Relaxed surfaces of KNa3Ga4Te6 (C2/m)

Miller indices refer to the conventional cell with roughly a = 7.5 Å, b = 12.9 Å, c = 9.2 Å, beta = 105.8°. A slab's termination, or an adsorbate's site, needn't be the most stable one. Unless it was free, the lattice is the bulk crystal's, which may come from another functional.

A (10-1) slab (16 Ga, 4 K, 12 Na and 24 Te atoms), relaxed in r2SCAN+rVV10:
56
Lattice="10.0719 0 0 0 13.0185 0 0 0 26.566" pbc="T T F"
Te 2.504 6.509 8.096
Te 7.33 2.326 8.235
Te 7.33 10.692 8.235
K 9.904 0 8.288
Te 2.585 2.31 8.396
Na 5.031 4.341 8.445
Ga 0.998 4.392 8.388
Ga 0.998 8.627 8.388
Na 5.031 8.677 8.445
Te 2.585 10.709 8.396
Na 5.225 0 8.464
Te 7.423 6.509 8.563
Ga 8.745 4.276 9.084
Ga 8.745 8.742 9.084
Ga 2.9 2.155 11.062
Ga 2.9 10.863 11.062
Na 6.954 2.13 11.397
Na 6.954 10.888 11.397
Te 4.42 0 11.455
Te 4.524 4.198 11.643
Te 4.524 8.821 11.643
Te 9.321 4.267 11.721
K 1.936 6.509 11.725
Na 6.891 6.509 11.667
Te 9.321 8.752 11.721
Te 9.383 0 11.823
Ga 0.798 2.171 12.274
Ga 0.798 10.848 12.274
Ga 4.795 4.338 14.293
Ga 4.795 8.68 14.293
Te 6.282 6.509 14.743
K 3.657 0 14.841
Te 6.344 2.242 14.845
Te 6.344 10.776 14.845
Na 8.774 0 14.899
Te 1.069 2.312 14.923
Te 1.069 10.707 14.923
Te 1.173 6.509 15.111
Na 8.711 4.379 15.169
Na 8.711 8.639 15.169
Ga 2.693 4.354 15.504
Ga 2.693 8.665 15.504
Ga 6.921 2.233 17.482
Ga 6.921 10.786 17.482
Te 8.243 0 18.003
Na 0.562 2.168 18.121
Na 0.368 6.509 18.102
Na 0.562 10.851 18.121
Ga 4.596 2.117 18.178
Te 3.009 4.2 18.17
Te 3.009 8.819 18.17
Ga 4.596 10.901 18.178
Te 8.335 4.183 18.331
K 5.762 6.509 18.278
Te 8.335 8.835 18.331
Te 3.089 0 18.47

A (131) slab (16 Ga, 4 K, 12 Na and 24 Te atoms), relaxed in r2SCAN+rVV10 with the first 28 atoms held:
56
Lattice="10.9714 0 0 5.1367 11.9598 0 0 0 26.551" pbc="T T F"
Ga 4.848 7.361 11.04
Ga 6.551 11.343 11.052
Te 4.317 9.943 11.451
Te 11.709 1.894 11.647
K 4.098 2.949 11.646
Te 7.458 4.004 11.644
Na 10.486 4.965 11.587
Na 12.152 8.929 11.646
Te 10.771 11.745 11.64
Na 8.681 0.933 11.704
Te 13.532 6.112 11.651
Te 9.015 7.915 11.84
Ga 6.781 6.515 12.24
Ga 8.483 10.496 12.252
Ga 11.533 2.119 14.299
Ga 13.236 6.101 14.311
Te 11.001 4.7 14.711
Na 11.335 11.682 14.847
Te 9.246 0.87 14.911
Na 7.865 3.686 14.905
Te 6.484 6.503 14.9
Te 12.559 8.611 14.907
K 4.947 9.666 14.905
Te 8.308 10.721 14.904
Na 9.531 7.65 14.964
Te 4.728 2.673 15.1
Ga 2.494 1.272 15.499
Ga 4.197 5.254 15.511
Te 3.588 3.186 8.074
Te 10.111 4.968 8.303
K 8.584 8.097 8.32
Te 11.896 9.181 8.26
Ga 4.121 0.648 8.352
Na 11.374 2.211 8.448
Ga 5.807 4.531 8.359
Te 5.079 7.048 8.377
Na 14.789 10.162 8.353
Te 6.953 11.344 8.384
Te 8.293 1.145 8.538
Na 12.939 6.244 8.562
Ga 8.005 3.728 9.012
Ga 11.346 11.544 8.996
Ga 12.011 8.887 17.539
Ga 8.67 1.071 17.555
Na 7.078 6.371 17.989
Te 11.724 11.47 18.013
Na 8.643 10.405 18.103
Ga 10.759 0.007 18.199
Te 2.092 1.271 18.167
Na 5.228 2.453 18.198
K 11.432 4.518 18.231
Te 3.966 5.567 18.174
Te 9.906 7.647 18.248
Ga 14.209 8.084 18.192
Te 8.121 3.434 18.291
Te 5.457 9.43 18.477

A (021) slab (16 Ga, 4 K, 12 Na and 24 Te atoms), relaxed in r2SCAN+rVV10 with the first 18 atoms held:
56
Lattice="10.9714 0 0 1.6998 14.9326 0 0 0 26.0028" pbc="T T F"
Te 5.823 0.445 11.625
Te 6.673 7.911 11.625
Ga 2.453 7.293 11.979
Ga 3.303 14.759 11.979
Na 8.87 1.505 12.069
Na 9.72 8.972 12.069
Te 0.927 2.345 12.539
Te 1.777 9.811 12.539
K 4.287 3.294 13.001
K 5.137 10.76 13.001
Te 7.647 4.242 13.464
Te 8.497 11.708 13.464
Na 10.675 5.082 13.934
Na 11.525 12.548 13.934
Ga 6.97 6.761 14.024
Ga 7.82 14.227 14.024
Te 2.75 6.142 14.378
Te 3.6 13.608 14.378
K 0.12 0.122 7.974
Te 3.483 1.031 8.25
Te 4.339 8.466 8.223
Na 7.252 9.465 8.925
Na 6.386 2.08 8.991
Te 10.135 10.45 9.03
Te 9.341 2.873 9.066
Ga 2.698 3.295 9.311
Ga 3.511 10.668 9.294
Te 5.659 12.097 9.617
Te 4.853 4.644 9.701
Ga 1.304 11.105 10.221
Ga 0.498 3.736 10.255
Na 8.111 5.321 10.492
Ga 4.361 7.139 10.505
Na 8.848 12.738 10.507
Ga 5.227 14.546 10.526
Te 11.178 6.247 10.963
Te 12.032 13.661 11.009
Te 8.363 0.393 14.993
Te 9.217 7.806 15.04
Na 0.575 1.315 15.496
Ga 5.063 6.914 15.498
Na 1.312 8.733 15.51
Ga 5.897 14.44 15.477
Ga 8.926 10.317 15.748
Ga 8.12 2.949 15.781
Te 4.571 9.409 16.302
Te 3.765 1.956 16.386
Ga 5.912 3.385 16.709
Ga 6.725 10.758 16.692
Te 11.054 11.181 16.937
Te 10.26 3.603 16.973
Na 3.038 11.974 17.012
Na 2.172 4.589 17.077
Te 5.085 5.587 17.78
Te 5.94 13.023 17.753
K 9.303 13.932 18.029

A (110) slab (16 Ga, 4 K, 12 Na and 24 Te atoms), relaxed in r2SCAN+rVV10:
56
Lattice="9.0992 0 0 -2.0781 14.8873 0 0 0 28.1899" pbc="T T F"
K -1.709 14.839 7.817
Te 0.72 10.946 7.868
Te 1.945 3.009 8.119
Na 3.416 5.6 8.825
Na 2.4 13.169 9.009
Te 6.35 0.845 9.419
Te 5.159 8.324 9.429
Ga -0.723 11.33 9.899
Ga 0.396 3.839 9.957
Ga 7.13 3.293 10.067
Na 2.178 9.312 10.114
Ga 6.031 10.699 10.055
Na 3.399 1.827 10.619
Te 0.9 6.34 10.601
Te -0.191 13.82 10.716
Te 5.161 4.524 11.241
Te 4.12 11.953 11.323
Ga 5.887 7.107 11.685
Ga 4.875 14.504 11.74
Te -0.189 9.984 12.246
Ga -0.878 7.393 12.281
Ga 0.152 0.003 12.412
Te 0.739 2.602 12.41
Na 2.425 5.336 13.213
Na 1.417 12.693 13.202
Te 5.12 0.557 13.422
Te 4.133 7.971 13.5
K 6.94 3.554 14.118
K 6.063 10.895 14.072
Te -0.229 6.478 14.69
Te -1.217 13.893 14.768
Na 2.486 1.756 14.988
Na 1.479 9.114 14.976
Te 3.165 11.847 15.78
Ga 3.752 14.446 15.778
Te 4.093 4.466 15.943
Ga 4.782 7.056 15.909
Ga 7.116 7.342 16.505
Ga 6.05 14.833 16.45
Te -0.217 2.497 16.866
Te -1.257 9.926 16.949
Te 4.095 0.629 17.474
Te 3.004 8.109 17.589
Na 0.505 12.622 17.57
Ga 6.972 3.751 18.135
Na 1.726 5.138 18.076
Ga 5.873 11.157 18.123
Ga 3.508 10.61 18.233
Ga 4.627 3.12 18.291
Te 7.844 6.126 18.761
Te 6.653 13.605 18.77
Na 1.504 1.28 19.181
Na 0.488 8.85 19.365
Te 1.959 11.441 20.071
Te 3.184 3.504 20.322
K 3.534 14.498 20.373
